Relaxed structures from a DFT study of Si (Fd-3m); in tension along [211]

They can include metastable forms, forms that only their symmetry keeps from distorting, and reference structures, such as a clean host or a free molecule. Many lattices were held, and may come from another functional.

The crystal (Si), relaxed in r2SCAN with its tensile strain held at 1% and its other strains free:
{"group": "C2/m", "cell": {"a": 6.666, "b": 3.837, "c": 3.851, "beta": 124.71}, "sites": [["Si", "4i", 0.1248, 0.5, 0.8739]]}

The crystal (Si), relaxed in r2SCAN with its tensile strain held at 2.5% and its other strains free:
{"group": "C2/m", "cell": {"a": 6.672, "b": 3.824, "c": 3.858, "beta": 123.89}, "sites": [["Si", "4i", 0.1246, 0.5, 0.8725]]}

The crystal (Si), relaxed in r2SCAN with its tensile strain held at 5% and its other strains free:
{"group": "C2/m", "cell": {"a": 6.679, "b": 3.806, "c": 3.869, "beta": 122.51}, "sites": [["Si", "4i", 0.1244, 0.5, 0.8704]]}

The crystal (Si), relaxed in r2SCAN with its tensile strain held at 7.5% and its other strains free:
{"group": "C2/m", "cell": {"a": 6.687, "b": 3.792, "c": 3.884, "beta": 121.16}, "sites": [["Si", "4i", 0.1245, 0.5, 0.8691]]}

The crystal (Si), relaxed in r2SCAN with its tensile strain held at 10% and its other strains free:
{"group": "C2/m", "cell": {"a": 6.694, "b": 3.779, "c": 3.902, "beta": 119.84}, "sites": [["Si", "4i", 0.1246, 0.5, 0.8679]]}

The crystal (Si), relaxed in r2SCAN with its tensile strain held at 12.5% and its other strains free:
{"group": "C2/m", "cell": {"a": 6.702, "b": 3.771, "c": 3.92, "beta": 118.54}, "sites": [["Si", "4i", 0.1252, 0.5, 0.868]]}

The crystal (Si), relaxed in r2SCAN with its tensile strain held at 15% and its other strains free:
{"group": "C2/m", "cell": {"a": 6.704, "b": 3.759, "c": 3.948, "beta": 117.32}, "sites": [["Si", "4i", 0.1255, 0.5, 0.8675]]}

The crystal (Si), relaxed in r2SCAN with its tensile strain held at 17.5% and its other strains free:
{"group": "C2/m", "cell": {"a": 6.711, "b": 3.752, "c": 3.971, "beta": 116.05}, "sites": [["Si", "4i", 0.1266, 0.5, 0.8686]]}

The crystal (Si), relaxed in r2SCAN with its tensile strain held at 22.5% and its other strains free:
{"group": "C2/m", "cell": {"a": 6.723, "b": 3.731, "c": 4.025, "beta": 113.64}, "sites": [["Si", "4i", 0.1291, 0.5, 0.8722]]}

The crystal (Si), relaxed in r2SCAN with its tensile strain held at 25% and its other strains free:
{"group": "C2/m", "cell": {"a": 6.722, "b": 3.713, "c": 4.06, "beta": 112.49}, "sites": [["Si", "4i", 0.1308, 0.5, 0.8751]]}

The crystal (Si), relaxed in r2SCAN with its tensile strain held at 20% and its other strains free:
{"group": "C2/m", "cell": {"a": 6.719, "b": 3.742, "c": 3.996, "beta": 114.83}, "sites": [["Si", "4i", 0.1278, 0.5, 0.8701]]}

The crystal (Si), relaxed in PBEsol with its tensile strain held at 1% and its other strains free:
{"group": "C2/m", "cell": {"a": 6.661, "b": 3.834, "c": 3.847, "beta": 124.7}, "sites": [["Si", "4i", 0.1248, 0.5, 0.8738]]}

The crystal (Si), relaxed in PBEsol with its tensile strain held at 2.5% and its other strains free:
{"group": "C2/m", "cell": {"a": 6.666, "b": 3.82, "c": 3.853, "beta": 123.87}, "sites": [["Si", "4i", 0.1245, 0.5, 0.8723]]}

The crystal (Si), relaxed in PBEsol with its tensile strain held at 5% and its other strains free:
{"group": "C2/m", "cell": {"a": 6.672, "b": 3.799, "c": 3.863, "beta": 122.46}, "sites": [["Si", "4i", 0.1243, 0.5, 0.8699]]}

The crystal (Si), relaxed in PBEsol with its tensile strain held at 7.5% and its other strains free:
{"group": "C2/m", "cell": {"a": 6.676, "b": 3.783, "c": 3.874, "beta": 121.07}, "sites": [["Si", "4i", 0.1243, 0.5, 0.8682]]}

The crystal (Si), relaxed in PBEsol with its tensile strain held at 10% and its other strains free:
{"group": "C2/m", "cell": {"a": 6.679, "b": 3.765, "c": 3.888, "beta": 119.69}, "sites": [["Si", "4i", 0.1243, 0.5, 0.8663]]}

The crystal (Si), relaxed in PBEsol with its tensile strain held at 12.5% and its other strains free:
{"group": "C2/m", "cell": {"a": 6.683, "b": 3.751, "c": 3.9, "beta": 118.29}, "sites": [["Si", "4i", 0.1247, 0.5, 0.8655]]}

The crystal (Si), relaxed in PBEsol with its tensile strain held at 15% and its other strains free:
{"group": "C2/m", "cell": {"a": 6.682, "b": 3.734, "c": 3.921, "beta": 116.97}, "sites": [["Si", "4i", 0.1248, 0.5, 0.8641]]}

The crystal (Si), relaxed in PBEsol with its tensile strain held at 17.5% and its other strains free:
{"group": "C2/m", "cell": {"a": 6.685, "b": 3.708, "c": 3.928, "beta": 115.5}, "sites": [["Si", "4i", 0.1251, 0.5, 0.8629]]}

The crystal (Si), relaxed in PBEsol with its tensile strain held at 20% and its other strains free:
{"group": "C2/m", "cell": {"a": 6.683, "b": 3.677, "c": 3.936, "beta": 114.0}, "sites": [["Si", "4i", 0.1254, 0.5, 0.8613]]}

The crystal (Si), relaxed in PBEsol with its tensile strain held at 23.75% and its other strains free:
{"group": "C2/m", "cell": {"a": 6.699, "b": 3.61, "c": 3.932, "beta": 111.63}, "sites": [["Si", "4i", 0.1262, 0.5, 0.8592]]}

The crystal (Si), relaxed in PBEsol with its tensile strain held at 22.5% and its other strains free:
{"group": "C2/m", "cell": {"a": 6.695, "b": 3.634, "c": 3.933, "beta": 112.43}, "sites": [["Si", "4i", 0.126, 0.5, 0.8601]]}

The crystal (Si), relaxed in RPBE with its tensile strain held at 1% and its other strains free:
{"group": "C2/m", "cell": {"a": 6.738, "b": 3.878, "c": 3.892, "beta": 124.72}, "sites": [["Si", "4i", 0.1248, 0.5, 0.874]]}

The crystal (Si), relaxed in RPBE with its tensile strain held at 2.5% and its other strains free:
{"group": "C2/m", "cell": {"a": 6.743, "b": 3.866, "c": 3.899, "beta": 123.89}, "sites": [["Si", "4i", 0.1246, 0.5, 0.8726]]}

The crystal (Si), relaxed in RPBE with its tensile strain held at 5% and its other strains free:
{"group": "C2/m", "cell": {"a": 6.753, "b": 3.848, "c": 3.912, "beta": 122.54}, "sites": [["Si", "4i", 0.1244, 0.5, 0.8706]]}

The crystal (Si), relaxed in RPBE with its tensile strain held at 7.5% and its other strains free:
{"group": "C2/m", "cell": {"a": 6.758, "b": 3.836, "c": 3.926, "beta": 121.17}, "sites": [["Si", "4i", 0.1246, 0.5, 0.8692]]}

The crystal (Si), relaxed in RPBE with its tensile strain held at 10% and its other strains free:
{"group": "C2/m", "cell": {"a": 6.769, "b": 3.822, "c": 3.947, "beta": 119.9}, "sites": [["Si", "4i", 0.1247, 0.5, 0.8684]]}

The crystal (Si), relaxed in RPBE with its tensile strain held at 12.5% and its other strains free:
{"group": "C2/m", "cell": {"a": 6.777, "b": 3.814, "c": 3.968, "beta": 118.63}, "sites": [["Si", "4i", 0.1251, 0.5, 0.8682]]}

The crystal (Si), relaxed in RPBE with its tensile strain held at 15% and its other strains free:
{"group": "C2/m", "cell": {"a": 6.784, "b": 3.805, "c": 3.993, "beta": 117.38}, "sites": [["Si", "4i", 0.1258, 0.5, 0.8684]]}

The crystal (Si), relaxed in RPBE with its tensile strain held at 17.5% and its other strains free:
{"group": "C2/m", "cell": {"a": 6.79, "b": 3.797, "c": 4.017, "beta": 116.14}, "sites": [["Si", "4i", 0.1267, 0.5, 0.8693]]}

The crystal (Si), relaxed in RPBE with its tensile strain held at 22.5% and its other strains free:
{"group": "C2/m", "cell": {"a": 6.798, "b": 3.774, "c": 4.079, "beta": 113.78}, "sites": [["Si", "4i", 0.1293, 0.5, 0.8729]]}

The crystal (Si), relaxed in RPBE with its tensile strain held at 25% and its other strains free:
{"group": "C2/m", "cell": {"a": 6.796, "b": 3.777, "c": 4.129, "beta": 112.83}, "sites": [["Si", "4i", 0.1325, 0.5, 0.8797]]}

The crystal (Si), relaxed in RPBE with its tensile strain held at 20% and its other strains free:
{"group": "C2/m", "cell": {"a": 6.793, "b": 3.785, "c": 4.047, "beta": 114.95}, "sites": [["Si", "4i", 0.1279, 0.5, 0.8708]]}
